Relaxed surfaces of SiZr2N4 (Fd-3m)

Miller indices refer to the conventional cell with roughly a = 8.6 Å. A slab's termination, or an adsorbate's site, needn't be the most stable one. Unless it was free, the lattice is the bulk crystal's, which may come from another functional.

A (310) slab (64 N, 16 Si and 32 Zr atoms), relaxed in r2SCAN with the first 42 atoms held:
112
Lattice="8.7116 0 0 0 13.7743 0 0 0 25.3966" pbc="T T F"
N 0.035 4.799 10.922
N 4.321 11.686 10.922
Si 7.623 1.377 10.966
N 4.321 4.843 11.009
Zr 6.534 4.821 10.966
Si 5.445 8.265 10.966
N 0.035 11.73 11.009
Zr 6.534 11.708 10.966
N 6.568 0.044 11.632
N 6.499 6.931 11.632
Zr 4.356 0 11.654
N 2.213 6.843 11.676
Zr 0 6.887 11.654
N 2.143 13.73 11.676
N 8.677 2.044 12.299
Zr 2.178 2.066 12.343
Si 3.267 5.51 12.343
N 4.391 8.931 12.299
Zr 2.178 8.953 12.343
Si 1.089 12.397 12.343
N 4.391 2.088 12.387
N 8.677 8.975 12.387
Zr 0 4.132 13.032
N 2.213 4.176 13.01
Zr 4.356 11.019 13.032
N 2.143 11.063 13.01
N 6.499 4.088 13.054
N 6.568 10.976 13.054
Si 5.445 2.755 13.72
N 4.321 6.176 13.676
Zr 6.534 6.198 13.72
Si 7.623 9.642 13.72
N 0.035 13.064 13.676
Zr 6.534 13.086 13.72
N 0.035 6.22 13.764
N 4.321 13.108 13.764
N 2.213 1.334 14.431
Zr 0 1.377 14.409
N 6.499 1.421 14.387
N 2.143 8.221 14.431
Zr 4.356 8.265 14.409
N 6.568 8.308 14.387
N 1.304 0.102 7.574
N 6.563 1.322 7.567
N 3.052 6.989 7.574
N 6.505 8.209 7.567
Zr 8.64 1.511 7.689
Zr 4.427 8.398 7.689
Zr 6.598 3.464 8.239
Zr 6.469 10.351 8.239
N 4.592 3.585 8.318
N 8.475 10.473 8.318
N 0.135 3.412 8.356
N 4.221 10.299 8.356
Si 5.799 0.222 8.582
Si 7.269 7.109 8.582
Zr 4.159 5.526 8.782
N 6.576 5.571 8.802
Zr 0.196 12.414 8.782
N 6.492 12.458 8.802
N 2.156 5.267 9.309
N 2.2 12.155 9.309
Zr 2.252 0.485 9.401
Zr 2.104 7.372 9.401
N 4.42 0.663 9.501
N 8.647 7.55 9.501
N 8.606 0.721 9.683
Si 1.1 3.987 9.677
N 4.461 7.609 9.683
Si 3.256 10.874 9.677
Zr 4.296 2.832 10.199
Zr 0.06 9.719 10.199
N 2.155 2.633 10.267
N 6.578 2.727 10.269
N 2.201 9.52 10.267
N 6.49 9.614 10.269
Zr 2.393 3.518 14.955
Zr 1.963 10.405 14.955
Si 3.279 0.062 15.077
N 4.41 3.45 15.116
Si 1.077 6.949 15.077
N 8.657 10.337 15.116
N 8.547 3.362 15.287
N 4.52 10.249 15.287
N 2.072 5.625 15.76
N 2.284 12.512 15.76
N 6.493 5.559 15.993
N 6.575 12.446 15.993
Zr 4.328 5.708 16.112
Zr 0.027 12.595 16.112
Zr 6.243 0.852 16.386
Zr 6.825 7.739 16.386
N 4.148 0.69 16.504
Si 7.264 4.101 16.513
N 0.207 7.577 16.504
Si 5.803 10.988 16.513
N 8.533 0.922 16.625
N 4.534 7.809 16.625
Si 0.364 2.565 16.909
Si 3.992 9.452 16.909
N 6.197 2.819 17.056
N 2.015 2.92 17.082
N 6.87 9.706 17.056
N 2.341 9.807 17.082
Zr 4.162 2.793 17.274
Zr 0.194 9.68 17.274
Zr 1.678 4.99 17.638
Zr 2.677 11.877 17.638
N 8.468 3.976 17.766
N 4.599 10.863 17.766
N 3.729 4.804 17.85
N 0.626 11.691 17.85

A (210) slab (48 N, 12 Si and 24 Zr atoms), relaxed in r2SCAN with the first 34 atoms held:
84
Lattice="8.7116 0 0 -4.3558 9.7399 0 0 0 26.7499" pbc="T T F"
N -0.035 1.932 11.365
Zr 2.178 1.948 11.411
Zr 0 6.818 11.411
N 2.213 6.771 11.427
N -2.213 6.864 11.396
N 4.391 1.963 11.458
Si 3.267 5.357 11.898
N 4.391 8.75 12.339
N 6.499 3.849 12.401
Zr 0 3.896 12.385
N 2.213 3.943 12.37
N -0.035 8.781 12.432
Zr 2.178 8.766 12.385
Si 5.445 2.435 12.872
N 6.499 1.021 13.344
N 4.321 5.828 13.313
N 2.213 0.927 13.375
Zr 0 0.974 13.359
Zr -2.178 5.844 13.359
N 0.035 5.859 13.406
Si -1.089 9.253 13.846
Zr 2.178 2.922 14.333
N 4.391 2.906 14.287
N 2.143 7.745 14.349
N -2.143 7.838 14.318
Zr 4.356 7.792 14.333
N -0.035 2.937 14.38
Si 1.089 6.331 14.82
Zr 6.534 0 15.307
N -2.143 4.823 15.323
N 2.143 4.917 15.292
Zr 4.356 4.87 15.307
N -0.035 9.724 15.261
N 0.035 0.016 15.354
N 3.043 7.594 7.391
N -2.254 8.742 7.512
Zr 4.385 9.003 7.57
N -2.267 5.992 8.421
Si -1.514 7.497 8.377
Zr 4.302 6.104 8.549
Zr 2.106 0.949 8.555
N -0.167 0.971 8.596
N 4.113 1.104 8.678
N 2.218 5.6 8.759
Zr 2.054 7.698 9.173
N -0.1 7.777 9.323
N 2.12 2.91 9.45
Si 1.41 4.429 9.549
N 6.565 2.835 9.603
Zr 4.5 2.859 9.596
N 4.42 7.888 9.558
Si 7.566 1.431 9.964
Zr -2.114 4.817 10.216
N 0.027 4.854 10.441
N 4.368 4.954 10.442
N -2.251 9.693 10.425
Zr 0.018 9.739 10.405
N 2.153 9.725 10.378
Si -3.275 8.276 10.976
Si -1.073 3.466 15.816
N 0.135 6.843 16.239
Zr -1.865 6.876 16.177
N 6.71 2.026 16.341
N 2.156 1.983 16.405
N 4.246 6.723 16.387
Zr 4.391 1.995 16.524
Si 1.194 0.478 16.732
N -2.092 8.854 17.034
Zr 1.888 4.062 17.199
N -0.2 3.989 17.271
N 4.164 4.122 17.381
N 2.3 8.8 17.36
Zr 0.095 8.851 17.556
Si 2.978 7.261 17.71
Si 4.781 5.674 17.922
Zr 7.103 1.02 18.099
N -2.302 6.039 18.112
N 1.818 6.002 18.095
N 4.955 1.006 18.196
N 0.392 0.408 18.289
Zr -0.194 5.867 18.454
N 4.149 6.955 18.939
Zr -2.754 8.194 18.87
N -0.679 7.825 19.167

A (100) slab (48 N, 12 Si and 24 Zr atoms), relaxed in r2SCAN with the first 30 atoms held:
84
Lattice="8.7116 0 0 0 8.7116 0 0 0 28.0674" pbc="T T F"
Si 3.267 1.089 11.856
Si 7.623 5.445 11.856
Zr 0 0 12.945
N 2.213 0.035 12.91
N 4.321 2.143 12.91
Zr 6.534 2.178 12.945
Zr 4.356 4.356 12.945
N 6.568 4.391 12.91
Zr 2.178 6.534 12.945
N 8.677 6.499 12.91
N 0.035 2.213 12.979
N 2.143 4.321 12.979
N 4.391 6.568 12.979
N 6.499 8.677 12.979
Si 1.089 3.267 14.034
Si 5.445 7.623 14.034
Zr 2.178 0 15.123
N 2.143 2.213 15.088
Zr 4.356 2.178 15.123
N 0.035 4.321 15.088
Zr 6.534 4.356 15.123
Zr 0 6.534 15.123
N 6.499 6.568 15.088
N 4.391 8.677 15.088
N 8.677 0.035 15.157
N 6.568 2.143 15.157
N 4.321 4.391 15.157
N 2.213 6.499 15.157
Si 7.623 1.089 16.212
Si 3.267 5.445 16.212
Zr 4.298 0.068 8.599
Zr 2.235 2.11 8.599
N 0.022 2.2 8.551
Zr 8.644 4.413 8.601
Zr 6.601 6.477 8.601
N 6.512 8.689 8.551
N 4.371 2.209 8.651
N 1.965 4.144 8.675
N 6.502 4.342 8.654
N 0.031 6.548 8.654
N 4.568 6.745 8.675
N 2.163 8.68 8.651
Si 7.623 1.089 9.092
Si 5.422 3.289 9.529
Si 1.112 7.601 9.529
N 8.591 0.12 10.485
N 6.655 2.058 10.485
Zr 2.237 4.412 10.627
Zr 4.297 6.477 10.627
N 4.417 4.298 10.72
N 2.117 6.592 10.72
N 4.272 0.054 10.799
N 2.261 2.124 10.799
N 8.656 4.437 10.807
N 6.589 6.452 10.807
Zr 0.19 2.364 10.962
Zr 6.344 8.526 10.962
Zr 0.19 4.17 17.105
Zr 6.344 6.719 17.105
N 6.589 0.081 17.26
N 8.656 2.097 17.26
N 4.417 2.236 17.347
N 2.261 4.41 17.269
N 4.272 6.48 17.269
N 2.117 8.653 17.347
Zr 4.297 0.056 17.441
Zr 2.237 2.122 17.441
N 6.655 4.476 17.582
N 8.591 6.414 17.582
Si 5.422 3.245 18.539
Si 1.112 7.644 18.539
Si 7.623 5.445 18.976
N 6.502 2.192 19.413
N 1.965 2.39 19.393
N 4.371 4.324 19.417
N 2.163 6.565 19.417
N 4.568 8.5 19.393
N 0.031 8.698 19.413
Zr 6.601 0.057 19.466
Zr 8.644 2.121 19.466
N 0.022 4.334 19.516
Zr 2.235 4.423 19.468
Zr 4.298 6.466 19.468
N 6.512 6.556 19.516

A (111) slab (24 N, 6 Si and 12 Zr atoms), relaxed in r2SCAN with the first 19 atoms held:
42
Lattice="6.16 0 0 -3.08 5.3348 0 0 0 30.129" pbc="T T F"
N -1.54 2.724 12.53
N -3.031 5.306 12.53
N -0.049 5.306 12.53
N 1.54 2.667 12.57
Si -1.54 4.446 13.138
Zr 4.62 0.889 13.767
Si 1.54 2.667 14.396
N 0.049 1.807 15.004
N 3.031 1.807 15.004
N -1.54 4.446 14.964
N 1.54 4.389 15.004
Zr 0 0 16.282
Zr 3.08 0 16.282
Zr -1.54 2.667 16.282
N 1.54 0.946 17.559
N 4.62 0.889 17.599
N 0.049 3.528 17.559
N 3.031 3.528 17.559
Si 1.54 2.667 18.168
N 3.568 1.98 7.614
N 1.959 4.767 7.614
Si 4.386 0.754 8.324
Zr 2.021 2.945 8.298
N 1.553 0.834 9.929
N -0.041 3.595 9.929
Si -1.513 4.461 9.88
N 4.596 0.875 10.061
N 3.165 3.605 10.054
Zr -0.015 1.77 11.127
Zr 3.038 1.775 11.293
Zr 1.516 4.411 11.293
Zr -1.54 4.446 18.765
Si 4.621 0.89 19.448
N 1.541 2.668 19.861
N 3.183 0.06 20.149
N 6.059 0.059 20.15
N 4.621 2.55 20.15
Zr 1.541 0.911 21.302
Zr 0.019 3.547 21.302
Zr 3.063 3.547 21.304
N -1.538 4.447 22.293
N 1.541 2.668 22.422
